Relaxed structures from a DFT study of these cases:
- MoF6 adsorbed on a full inhibitor layer of bis(dimethylamino)dimethylsilane (bound by SiMe2(NMe2)2 → SiC4H12N* + C2H6N*; 1.3 per nm²) on bare W(110)
- the reaction MoF6 → MoF5* + F* at a full inhibitor layer of bis(dimethylamino)dimethylsilane (bound by SiMe2(NMe2)2 → SiC4H12N* + C2H6N*; 1.3 per nm²) on bare W(110)
- MoF6 adsorbed on a full inhibitor layer of bis(dimethylamino)dimethylsilane (bound by SiMe2(NMe2)2 → SiC4H12N* + C2H6N*; 1.3 per nm²), less one molecule per cell, on bare W(110)
- the reaction MoF6 → MoF5* + F* at a full inhibitor layer of bis(dimethylamino)dimethylsilane (bound by SiMe2(NMe2)2 → SiC4H12N* + C2H6N*; 1.3 per nm²), less one molecule per cell, on bare W(110)

They can include metastable forms and reference structures, such as a clean host or a free molecule. Learned potentials proposed many of the starting structures, and made any amorphous part.

A slab (C12F6H36MoN4Si2W84), relaxed in r2SCAN+rVV10 with the first 42 atoms held:
145
Lattice="12.9382 0 0 -5.9863 11.47 0 0 0 27.5" pbc="T T F"
W 3.862 0.273 6
W 11.586 0.819 6
W 6.373 1.365 6
W 1.159 1.912 6
W 8.883 2.458 6
W 3.669 3.004 6
W -1.545 3.55 6
W 6.179 4.096 6
W 0.965 4.643 6
W 8.69 5.189 6
W 3.476 5.735 6
W -1.738 6.281 6
W 5.986 6.827 6
W 0.772 7.374 6
W 8.497 7.92 6
W 3.283 8.466 6
W -1.931 9.012 6
W 5.793 9.558 6
W 0.579 10.104 6
W -4.635 10.651 6
W 3.09 11.197 6
W 0 0 8.235
W 7.724 0.546 8.235
W 2.51 1.092 8.235
W 10.235 1.639 8.235
W 5.021 2.185 8.235
W -0.193 2.731 8.235
W 7.531 3.277 8.235
W 2.317 3.823 8.235
W 10.042 4.37 8.235
W 4.828 4.916 8.235
W -0.386 5.462 8.235
W 7.338 6.008 8.235
W 2.124 6.554 8.235
W -3.09 7.101 8.235
W 4.635 7.647 8.235
W -0.579 8.193 8.235
W 7.145 8.739 8.235
W 1.931 9.285 8.235
W -3.283 9.832 8.235
W 4.441 10.378 8.235
W -0.772 10.924 8.235
W -1.548 3.534 10.423
W 0.777 7.384 10.447
W 3.273 8.493 10.434
W 0.548 10.113 10.45
W 3.856 0.282 10.456
W 11.587 0.795 10.48
W 6.387 1.402 10.487
W 1.188 1.922 10.469
W 8.89 2.436 10.463
W 3.682 3.028 10.491
W 6.202 4.121 10.476
W 0.975 4.63 10.481
W 8.716 5.164 10.478
W 3.475 5.738 10.5
W -1.724 6.294 10.495
W 5.986 6.834 10.459
W 8.488 7.894 10.496
W -1.946 8.995 10.478
W 5.773 9.54 10.486
W -4.653 10.633 10.466
W 3.079 11.195 10.486
W 2.523 1.113 12.618
W 10.275 1.658 12.613
W 5.023 2.22 12.609
W -0.144 2.699 12.642
W 10.086 4.283 12.59
W -0.303 5.444 12.559
W 7.404 5.977 12.643
W 2.066 6.585 12.594
W 1.868 9.296 12.605
W -3.305 9.828 12.581
W -0.803 10.958 12.575
W 6.957 11.455 12.6
W 7.692 0.553 12.657
W 4.843 4.956 12.708
W 4.543 7.731 12.655
W -0.6 8.254 12.736
W 7.124 8.726 12.722
W -2.976 7.093 12.775
W 4.411 10.417 12.781
W 7.589 3.254 12.866
W 2.329 3.809 12.852
F -2.756 5.516 14.239
N -1.822 8.006 14.504
Mo 6.003 6.875 14.63
H -2.765 9.986 14.568
H 9.654 1.318 14.723
F 4.099 7.601 14.748
F 4.859 5.19 14.781
F 7.837 6.063 14.759
F 7.174 8.56 14.825
H 7.21 1.058 14.864
N 7.701 3.306 14.864
Si 2.443 10.185 14.92
Si 0.747 2.761 15.021
N 4.213 10.761 15.048
N 2.235 3.88 15.14
H 1.109 5.682 15.129
H 2.243 0.702 15.207
H 11.374 1.033 15.189
H 5.641 3.05 15.161
H 9.794 3.393 15.185
H -0.806 6.272 15.167
C -2.513 9.096 15.202
C 10.344 0.714 15.348
C 7.403 0.189 15.514
H 0.573 0.34 15.58
H 3.644 2.376 15.648
H 2.819 5.86 15.564
C -1.33 7.129 15.582
C 1.352 1.096 15.721
C 6.538 3.274 15.734
C 8.856 3.508 15.726
C 1.938 5.228 15.675
H -3.423 8.745 15.697
H 0.431 11.256 15.763
H -1.849 9.561 15.947
H 6.089 10.288 15.901
H 4.892 8.999 16.048
C 3.235 3.294 16.064
H 8.83 4.517 16.15
C 5.036 10.07 16.069
H 4.034 4.005 16.239
H 6.406 4.236 16.243
H -0.89 4.34 16.156
H -2.152 6.763 16.206
H -0.629 7.687 16.211
H 7.848 0.606 16.423
H 10.061 0.941 16.384
C -0.392 3.401 16.396
H 2.678 8.096 16.359
H 1.073 8.836 16.413
C 2.145 9.041 16.394
H 6.663 2.503 16.504
H -1.172 2.662 16.589
H 8.831 2.794 16.56
F 5.958 6.841 16.588
H 1.673 5.179 16.738
H 1.585 1.133 16.79
H 2.761 3.073 17.028
H 4.753 10.431 17.064
H 0.167 3.527 17.329
H 2.4 9.562 17.323

A slab (C12F6H36MoN4Si2W84), relaxed in r2SCAN+rVV10 with the first 42 atoms held:
145
Lattice="12.9382 0 0 -5.9863 11.47 0 0 0 27.5" pbc="T T F"
W 3.862 0.273 6
W 11.586 0.819 6
W 6.373 1.365 6
W 1.159 1.912 6
W 8.883 2.458 6
W 3.669 3.004 6
W -1.545 3.55 6
W 6.179 4.096 6
W 0.965 4.643 6
W 8.69 5.189 6
W 3.476 5.735 6
W -1.738 6.281 6
W 5.986 6.827 6
W 0.772 7.374 6
W 8.497 7.92 6
W 3.283 8.466 6
W -1.931 9.012 6
W 5.793 9.558 6
W 0.579 10.104 6
W -4.635 10.651 6
W 3.09 11.197 6
W 0 0 8.235
W 7.724 0.546 8.235
W 2.51 1.092 8.235
W 10.235 1.639 8.235
W 5.021 2.185 8.235
W -0.193 2.731 8.235
W 7.531 3.277 8.235
W 2.317 3.823 8.235
W 10.042 4.37 8.235
W 4.828 4.916 8.235
W -0.386 5.462 8.235
W 7.338 6.008 8.235
W 2.124 6.554 8.235
W -3.09 7.101 8.235
W 4.635 7.647 8.235
W -0.579 8.193 8.235
W 7.145 8.739 8.235
W 1.931 9.285 8.235
W -3.283 9.832 8.235
W 4.441 10.378 8.235
W -0.772 10.924 8.235
W -1.541 3.555 10.443
W 3.861 0.256 10.46
W 11.574 0.799 10.467
W 6.37 1.367 10.491
W 1.153 1.935 10.451
W 8.875 2.445 10.473
W 3.669 2.991 10.477
W 6.183 4.096 10.483
W 0.974 4.649 10.465
W 8.695 5.2 10.482
W 3.476 5.715 10.473
W -1.713 6.306 10.474
W 5.995 6.846 10.46
W 0.795 7.379 10.45
W 8.498 7.922 10.498
W 3.3 8.484 10.474
W -1.94 9.001 10.484
W 5.785 9.554 10.458
W 0.567 10.091 10.492
W -4.649 10.641 10.473
W 3.073 11.188 10.485
W -0.002 0.006 12.576
W 2.478 1.106 12.619
W 10.237 1.648 12.578
W -0.188 2.725 12.575
W 10.105 4.379 12.575
W 4.805 4.929 12.59
W -0.343 5.489 12.601
W 2.122 6.571 12.594
W 4.625 7.643 12.59
W -0.796 10.94 12.596
W 7.711 0.587 12.722
W 4.991 2.212 12.692
W 7.492 3.3 12.682
W 7.385 5.966 12.683
W -3.061 7.096 12.693
W 7.13 8.701 12.692
W 1.977 9.302 12.681
W -3.318 9.872 12.697
W 2.296 3.844 12.793
W -0.549 8.193 12.827
W 4.453 10.397 12.771
N 7.677 4.622 14.433
H 9.86 4.731 14.62
H 7.542 1.452 14.711
H -1.354 10.471 14.71
F -3.284 7.187 14.805
F 7.351 8.32 14.787
N -0.609 8.484 14.788
F -3.489 9.696 14.811
H 10.263 1.515 14.886
Si 2.914 2.023 14.932
H 5.52 2.33 14.939
Si 2.663 10.48 14.894
H 5.65 4.573 14.977
N 4.474 10.855 14.984
H 0.222 2.86 15.072
N 2.166 3.722 15.055
H 11.895 0.897 15.246
C 8.93 4.484 15.191
C 7.839 0.655 15.445
C 10.829 0.73 15.423
H 0.279 4.614 15.365
C -0.801 9.783 15.39
C 6.621 4.688 15.459
H 3.895 4.847 15.517
H 5.088 8.897 15.519
C 4.674 2.105 15.617
H 9.025 3.472 15.594
C 0.785 3.666 15.564
H -1.013 6.586 15.614
H 0.697 7.054 15.625
H 6.326 10.15 15.634
H 0.147 10.253 15.632
H 2.377 5.707 15.724
C -0.325 7.425 15.757
C 5.276 9.93 15.805
C 2.869 4.738 15.853
H 6.925 0.435 15.991
H 4.871 1.112 16.027
H 8.973 5.2 16.017
H 6.659 5.641 15.99
H 8.515 1.181 16.122
H 1.031 0.824 16.154
H 6.737 3.877 16.189
Mo -4.14 8.373 16.173
C 2.083 1.051 16.323
H 2.99 8.441 16.306
H -1.407 9.733 16.298
H 2.597 0.096 16.432
H 4.754 2.83 16.431
C 2.444 9.378 16.422
H 10.622 0.869 16.494
H 0.773 3.467 16.644
H 1.407 9.129 16.62
H -0.452 7.785 16.78
H 2.856 4.472 16.919
H 5.062 10.067 16.87
F 8.089 6.909 17.128
F -5.024 9.693 17.16
H 2.18 1.589 17.273
H 2.833 9.901 17.302
F -2.666 8.403 17.353

A slab (C12F6H36MoN4Si2W84), relaxed in r2SCAN+rVV10 with the first 42 atoms held:
145
Lattice="12.9382 0 0 -5.9863 11.47 0 0 0 27.5" pbc="T T F"
W 3.862 0.273 6
W 11.586 0.819 6
W 6.373 1.365 6
W 1.159 1.912 6
W 8.883 2.458 6
W 3.669 3.004 6
W -1.545 3.55 6
W 6.179 4.096 6
W 0.965 4.643 6
W 8.69 5.189 6
W 3.476 5.735 6
W -1.738 6.281 6
W 5.986 6.827 6
W 0.772 7.374 6
W 8.497 7.92 6
W 3.283 8.466 6
W -1.931 9.012 6
W 5.793 9.558 6
W 0.579 10.104 6
W -4.635 10.651 6
W 3.09 11.197 6
W 0 0 8.235
W 7.724 0.546 8.235
W 2.51 1.092 8.235
W 10.235 1.639 8.235
W 5.021 2.185 8.235
W -0.193 2.731 8.235
W 7.531 3.277 8.235
W 2.317 3.823 8.235
W 10.042 4.37 8.235
W 4.828 4.916 8.235
W -0.386 5.462 8.235
W 7.338 6.008 8.235
W 2.124 6.554 8.235
W -3.09 7.101 8.235
W 4.635 7.647 8.235
W -0.579 8.193 8.235
W 7.145 8.739 8.235
W 1.931 9.285 8.235
W -3.283 9.832 8.235
W 4.441 10.378 8.235
W -0.772 10.924 8.235
W 3.872 0.271 10.45
W 11.574 0.799 10.475
W 6.379 1.376 10.494
W 1.15 1.931 10.463
W 8.876 2.442 10.482
W 3.669 2.994 10.475
W -1.543 3.551 10.451
W 6.181 4.096 10.491
W 0.969 4.644 10.473
W 8.69 5.196 10.483
W 3.47 5.718 10.476
W -1.728 6.297 10.477
W 5.988 6.837 10.457
W 0.786 7.382 10.461
W 8.486 7.91 10.473
W 3.297 8.48 10.47
W -1.932 9.004 10.473
W 5.79 9.554 10.467
W 0.576 10.107 10.476
W -4.641 10.648 10.461
W 3.077 11.192 10.487
W 2.509 1.078 12.615
W 10.241 1.641 12.592
W -0.192 2.701 12.609
W 10.089 4.381 12.587
W 4.788 4.924 12.586
W -0.36 5.457 12.588
W 2.109 6.583 12.609
W 4.643 7.64 12.597
W 7.157 8.714 12.621
W -3.304 9.855 12.597
W -0.789 10.927 12.59
W -5.979 11.458 12.606
W 7.724 0.578 12.75
W 5.001 2.194 12.713
W 7.481 3.313 12.691
W 7.415 6.024 12.696
W -3.045 7.093 12.722
W -0.6 8.223 12.727
W 1.913 9.281 12.651
W 2.306 3.837 12.788
W 4.466 10.374 12.785
N 7.583 4.681 14.422
N -1.831 7.675 14.47
H 7.644 1.452 14.723
H 9.735 4.388 14.672
H -1.067 5.715 14.81
H -2.759 9.586 14.811
Si 3.037 1.994 14.901
H 5.641 2.442 14.901
H 5.534 4.801 14.926
Si 2.567 10.4 14.872
H 0.29 2.627 14.954
N 2.183 3.625 15.034
N 4.407 10.487 15.033
H 10.558 1.138 15.208
C 8.805 4.641 15.227
H 4.561 8.392 15.347
C 7.881 0.614 15.433
H 0.245 4.355 15.417
C 6.513 4.902 15.406
C -1.266 6.646 15.365
C -2.327 8.734 15.364
H 12.041 0.235 15.528
C 0.803 3.429 15.515
C 4.793 2.177 15.567
H 3.786 4.891 15.591
H 6.071 9.299 15.554
C 10.954 0.226 15.665
H 2.18 5.603 15.748
H 8.992 5.593 15.735
C 4.991 9.321 15.73
H 6.586 5.911 15.828
H -0.339 6.996 15.83
C 2.761 4.684 15.88
H 6.952 0.421 15.967
H 5.042 1.21 16.005
H 8.736 3.849 15.979
H -3.103 8.343 16.032
H -1.513 9.154 15.971
H 1.227 0.672 16.075
H 8.592 1.079 16.12
H 2.29 8.236 16.137
C 2.276 0.905 16.248
H 6.573 4.176 16.225
H -1.969 6.365 16.159
F 11.121 3.396 16.284
H 0.88 9.287 16.26
C 1.972 9.27 16.265
H -3.157 11.435 16.281
H 4.807 2.928 16.36
H 0.792 3.123 16.564
H 10.733 0.25 16.737
H 4.8 9.385 16.807
H 2.721 4.395 16.938
H 2.366 1.389 17.227
H 2.317 9.639 17.236
F 9.544 2.25 18.005
F 9.895 4.893 18.08
F -0.759 1.918 18.151
Mo 11.026 3.398 18.179
F -0.432 4.549 18.203
F 10.914 3.359 20.022

A slab (C12F6H36MoN4Si2W84), relaxed in r2SCAN+rVV10 with the first 42 atoms held:
145
Lattice="12.9382 0 0 -5.9863 11.47 0 0 0 27.5" pbc="T T F"
W 3.862 0.273 6
W 11.586 0.819 6
W 6.373 1.365 6
W 1.159 1.912 6
W 8.883 2.458 6
W 3.669 3.004 6
W -1.545 3.55 6
W 6.179 4.096 6
W 0.965 4.643 6
W 8.69 5.189 6
W 3.476 5.735 6
W -1.738 6.281 6
W 5.986 6.827 6
W 0.772 7.374 6
W 8.497 7.92 6
W 3.283 8.466 6
W -1.931 9.012 6
W 5.793 9.558 6
W 0.579 10.104 6
W -4.635 10.651 6
W 3.09 11.197 6
W 0 0 8.235
W 7.724 0.546 8.235
W 2.51 1.092 8.235
W 10.235 1.639 8.235
W 5.021 2.185 8.235
W -0.193 2.731 8.235
W 7.531 3.277 8.235
W 2.317 3.823 8.235
W 10.042 4.37 8.235
W 4.828 4.916 8.235
W -0.386 5.462 8.235
W 7.338 6.008 8.235
W 2.124 6.554 8.235
W -3.09 7.101 8.235
W 4.635 7.647 8.235
W -0.579 8.193 8.235
W 7.145 8.739 8.235
W 1.931 9.285 8.235
W -3.283 9.832 8.235
W 4.441 10.378 8.235
W -0.772 10.924 8.235
W -1.541 3.556 10.443
W 3.862 0.256 10.46
W 11.574 0.799 10.468
W 6.369 1.366 10.492
W 1.153 1.935 10.451
W 8.875 2.445 10.473
W 3.669 2.991 10.477
W 6.183 4.097 10.483
W 0.974 4.649 10.465
W 8.695 5.2 10.482
W 3.476 5.715 10.473
W -1.714 6.305 10.473
W 5.995 6.846 10.46
W 0.796 7.379 10.451
W 8.498 7.921 10.497
W 3.3 8.484 10.475
W -1.939 9.001 10.483
W 5.785 9.554 10.458
W 0.568 10.091 10.492
W -4.65 10.641 10.473
W 3.073 11.187 10.485
W -0.002 0.005 12.576
W 2.477 1.108 12.619
W 10.238 1.647 12.577
W -0.188 2.726 12.575
W 10.106 4.378 12.576
W 4.805 4.929 12.59
W -0.342 5.489 12.601
W 2.122 6.572 12.595
W 4.625 7.642 12.591
W -0.797 10.943 12.598
W 7.711 0.587 12.725
W 4.99 2.213 12.691
W 7.492 3.299 12.681
W 7.386 5.966 12.685
W -3.058 7.096 12.693
W 7.132 8.699 12.692
W 1.976 9.304 12.683
W -3.32 9.871 12.693
W 2.295 3.844 12.794
W -0.549 8.193 12.819
W 4.456 10.395 12.772
N 7.682 4.621 14.432
H 9.866 4.739 14.615
H 7.531 1.459 14.708
H -1.396 10.468 14.684
F -3.268 7.193 14.807
F 7.362 8.304 14.788
N -0.599 8.504 14.779
F -3.494 9.704 14.806
H 10.328 1.494 14.913
Si 2.918 2.022 14.934
H 5.524 2.335 14.944
Si 2.664 10.492 14.895
H 5.657 4.576 14.984
N 4.479 10.829 14.99
H 0.224 2.859 15.075
N 2.169 3.721 15.056
C 8.938 4.486 15.187
H 11.937 0.83 15.273
C 7.862 0.678 15.444
C 10.866 0.69 15.447
H 0.281 4.613 15.367
C -0.794 9.812 15.357
C 6.631 4.685 15.463
H 3.899 4.844 15.517
H 5.039 8.85 15.506
H 0.15 10.315 15.542
C 4.678 2.102 15.619
H 9.038 3.473 15.587
C 0.788 3.665 15.566
H -0.977 6.601 15.601
H 0.722 7.105 15.645
H 6.308 10.07 15.64
H 2.382 5.708 15.717
C -0.309 7.455 15.755
C 5.254 9.874 15.804
C 2.872 4.739 15.851
H 6.969 0.465 16.029
H 4.876 1.107 16.021
H 8.981 5.2 16.014
H 6.674 5.636 15.998
H 8.561 1.216 16.086
H 1.043 0.817 16.164
H 6.747 3.871 16.189
Mo -4.127 8.379 16.173
C 2.093 1.053 16.33
H 2.917 8.442 16.321
H -1.363 9.772 16.291
H 2.615 0.103 16.444
H 4.754 2.822 16.438
C 2.416 9.404 16.43
H 10.661 0.819 16.519
H 0.777 3.466 16.645
H 1.37 9.21 16.644
H -0.463 7.815 16.774
H 2.856 4.477 16.918
H 5.039 10.005 16.87
F 8.107 6.915 17.13
F -5.005 9.711 17.15
H 2.188 1.597 17.277
H 2.839 9.918 17.3
F -2.653 8.432 17.353

A slab (C12F6H36MoN4Si2W84, net moment 2.2 μB), relaxed in r2SCAN+rVV10 with the first 42 atoms held:
145
Lattice="12.9382 0 0 -5.9863 11.47 0 0 0 27.5" pbc="T T F"
W 3.862 0.273 6
W 11.586 0.819 6
W 6.373 1.365 6
W 1.159 1.912 6
W 8.883 2.458 6
W 3.669 3.004 6
W -1.545 3.55 6
W 6.179 4.096 6
W 0.965 4.643 6
W 8.69 5.189 6
W 3.476 5.735 6
W -1.738 6.281 6
W 5.986 6.827 6
W 0.772 7.374 6
W 8.497 7.92 6
W 3.283 8.466 6
W -1.931 9.012 6
W 5.793 9.558 6
W 0.579 10.104 6
W -4.635 10.651 6
W 3.09 11.197 6
W 0 0 8.235
W 7.724 0.546 8.235
W 2.51 1.092 8.235
W 10.235 1.639 8.235
W 5.021 2.185 8.235
W -0.193 2.731 8.235
W 7.531 3.277 8.235
W 2.317 3.823 8.235
W 10.042 4.37 8.235
W 4.828 4.916 8.235
W -0.386 5.462 8.235
W 7.338 6.008 8.235
W 2.124 6.554 8.235
W -3.09 7.101 8.235
W 4.635 7.647 8.235
W -0.579 8.193 8.235
W 7.145 8.739 8.235
W 1.931 9.285 8.235
W -3.283 9.832 8.235
W 4.441 10.378 8.235
W -0.772 10.924 8.235
W -1.541 3.555 10.442
W 0.797 7.378 10.449
W 3.86 0.255 10.46
W 11.572 0.799 10.466
W 6.369 1.367 10.491
W 1.153 1.934 10.45
W 8.875 2.445 10.474
W 3.669 2.991 10.477
W 6.183 4.097 10.484
W 0.975 4.648 10.463
W 8.697 5.202 10.483
W 3.477 5.714 10.473
W -1.713 6.305 10.471
W 5.997 6.849 10.46
W 8.499 7.924 10.499
W 3.3 8.485 10.474
W -1.941 9 10.485
W 5.784 9.555 10.456
W 0.567 10.09 10.49
W -4.651 10.638 10.473
W 3.071 11.188 10.485
W 12.933 0 12.574
W 2.475 1.1 12.612
W 10.236 1.648 12.578
W -0.188 2.724 12.575
W 10.11 4.38 12.574
W 4.807 4.931 12.592
W -0.337 5.486 12.599
W 2.124 6.568 12.593
W 4.624 7.646 12.586
W -0.797 10.938 12.593
W 7.709 0.586 12.722
W 4.989 2.212 12.697
W 7.49 3.3 12.681
W 7.388 5.965 12.684
W -3.053 7.091 12.701
W 7.131 8.702 12.704
W 1.975 9.305 12.682
W -3.321 9.87 12.712
W 2.297 3.843 12.79
W -0.543 8.191 12.82
W 4.449 10.398 12.77
N 7.686 4.624 14.429
H 9.875 4.716 14.615
H 7.546 1.445 14.718
H -1.306 10.487 14.708
F -3.232 7.154 14.78
F 7.304 8.267 14.755
N -0.586 8.485 14.776
F -3.472 9.718 14.785
H 10.276 1.506 14.899
Si 2.928 2.024 14.921
H 5.542 2.349 14.909
Si 2.661 10.474 14.901
N 2.173 3.718 15.05
H 5.661 4.615 14.986
N 4.471 10.843 14.98
H 0.231 2.849 15.069
C 8.941 4.482 15.186
H 11.902 0.872 15.256
C 10.835 0.713 15.431
H 0.283 4.602 15.371
C -0.808 9.77 15.4
C 7.84 0.648 15.452
C 6.638 4.709 15.463
H 3.897 4.851 15.509
H 5.073 8.877 15.504
C 4.695 2.118 15.586
H 9.028 3.471 15.593
C 0.792 3.655 15.563
H -0.976 6.572 15.573
H 0.725 7.074 15.636
H 6.323 10.117 15.615
H 2.376 5.702 15.725
C -0.307 7.421 15.743
H 0.126 10.22 15.723
C 2.874 4.735 15.849
C 5.273 9.907 15.791
H 6.925 0.427 15.995
H 4.899 1.129 16
H 8.99 5.203 16.006
H 6.703 5.659 15.997
H 8.516 1.172 16.13
H 1.059 0.819 16.154
H 6.744 3.895 16.19
Mo -4.134 8.34 16.192
C 2.113 1.041 16.31
H 2.986 8.425 16.301
H -1.476 9.692 16.262
H 2.623 0.082 16.406
H 4.772 2.848 16.395
C 2.448 9.366 16.425
H 10.629 0.843 16.502
H 0.784 3.449 16.641
H 1.413 9.124 16.639
H -0.477 7.768 16.764
H 2.866 4.466 16.913
H 5.069 10.042 16.858
F -5.056 9.698 17.115
F 8.157 6.853 17.191
H 2.225 1.573 17.262
H 2.854 9.883 17.301
F -2.636 8.358 17.38

A slab (C12F6H36MoN4Si2W84, net moment 1 μB), relaxed in r2SCAN+rVV10 with the first 42 atoms held:
145
Lattice="12.9382 0 0 -5.9863 11.47 0 0 0 27.5" pbc="T T F"
W 3.862 0.273 6
W 11.586 0.819 6
W 6.373 1.365 6
W 1.159 1.912 6
W 8.883 2.458 6
W 3.669 3.004 6
W -1.545 3.55 6
W 6.179 4.096 6
W 0.965 4.643 6
W 8.69 5.189 6
W 3.476 5.735 6
W -1.738 6.281 6
W 5.986 6.827 6
W 0.772 7.374 6
W 8.497 7.92 6
W 3.283 8.466 6
W -1.931 9.012 6
W 5.793 9.558 6
W 0.579 10.104 6
W -4.635 10.651 6
W 3.09 11.197 6
W 0 0 8.235
W 7.724 0.546 8.235
W 2.51 1.092 8.235
W 10.235 1.639 8.235
W 5.021 2.185 8.235
W -0.193 2.731 8.235
W 7.531 3.277 8.235
W 2.317 3.823 8.235
W 10.042 4.37 8.235
W 4.828 4.916 8.235
W -0.386 5.462 8.235
W 7.338 6.008 8.235
W 2.124 6.554 8.235
W -3.09 7.101 8.235
W 4.635 7.647 8.235
W -0.579 8.193 8.235
W 7.145 8.739 8.235
W 1.931 9.285 8.235
W -3.283 9.832 8.235
W 4.441 10.378 8.235
W -0.772 10.924 8.235
W -1.55 3.534 10.424
W 0.777 7.385 10.447
W 3.275 8.491 10.439
W 0.549 10.113 10.45
W 3.856 0.282 10.455
W 11.586 0.795 10.48
W 6.388 1.402 10.486
W 1.188 1.922 10.469
W 8.889 2.437 10.461
W 3.682 3.029 10.49
W 6.201 4.122 10.474
W 0.973 4.631 10.482
W 8.714 5.165 10.481
W 3.473 5.737 10.498
W -1.723 6.294 10.495
W 5.986 6.834 10.461
W 8.49 7.895 10.493
W -1.944 8.995 10.478
W 5.774 9.54 10.484
W -4.654 10.632 10.465
W 3.079 11.194 10.486
W 2.524 1.112 12.615
W 10.275 1.657 12.613
W 5.021 2.225 12.609
W -0.144 2.699 12.642
W 10.086 4.28 12.588
W -0.304 5.446 12.561
W 7.404 5.979 12.645
W 2.064 6.584 12.596
W 1.868 9.298 12.607
W -3.303 9.831 12.58
W -0.8 10.96 12.576
W 6.958 11.451 12.598
W 7.693 0.554 12.656
W 4.837 4.953 12.709
W 4.545 7.726 12.656
W -0.598 8.257 12.736
W 7.127 8.725 12.722
W -2.979 7.096 12.776
W 4.413 10.41 12.78
W 7.585 3.256 12.864
W 2.329 3.805 12.85
F -2.731 5.513 14.235
N -1.827 8.013 14.503
H -2.767 9.998 14.558
H 9.644 1.316 14.717
F 7.859 6.061 14.749
Mo 6.018 6.877 14.678
F 4.115 7.62 14.745
F 4.863 5.187 14.781
F 7.184 8.578 14.827
H 7.215 1.05 14.871
N 7.691 3.303 14.862
Si 2.446 10.179 14.924
Si 0.739 2.775 15.023
N 4.215 10.762 15.048
N 2.231 3.888 15.139
H 1.116 5.696 15.115
H 2.227 0.715 15.232
H 11.368 1.041 15.18
H 5.632 3.038 15.16
H 9.783 3.395 15.183
H -0.796 6.293 15.181
C -2.519 9.107 15.194
C 10.34 0.717 15.342
C 7.404 0.18 15.52
H 0.553 0.357 15.585
H 2.827 5.866 15.553
C -1.335 7.144 15.588
C 1.332 1.111 15.735
H 3.632 2.379 15.656
C 6.529 3.262 15.734
C 8.845 3.508 15.725
C 1.941 5.241 15.665
H -3.432 8.76 15.687
H 0.431 11.248 15.765
H -1.858 9.575 15.939
H 6.094 10.3 15.901
C 3.227 3.301 16.067
H -0.911 4.357 16.137
H 8.818 4.516 16.148
H 4.901 9.009 16.055
C 5.041 10.08 16.071
H 4.03 4.008 16.239
H -2.159 6.769 16.205
H -0.648 7.712 16.223
H 6.394 4.219 16.25
H 7.846 0.595 16.433
H 10.058 0.947 16.377
C -0.405 3.425 16.389
H 2.688 8.09 16.362
H 1.084 8.831 16.427
C 2.156 9.035 16.401
H 6.656 2.486 16.498
H -1.178 2.681 16.591
H 8.823 2.793 16.558
F 5.985 6.838 16.631
H 1.673 5.201 16.728
H 1.551 1.15 16.807
H 2.751 3.086 17.031
H 4.758 10.445 17.065
H 0.152 3.568 17.322
H 2.417 9.556 17.329
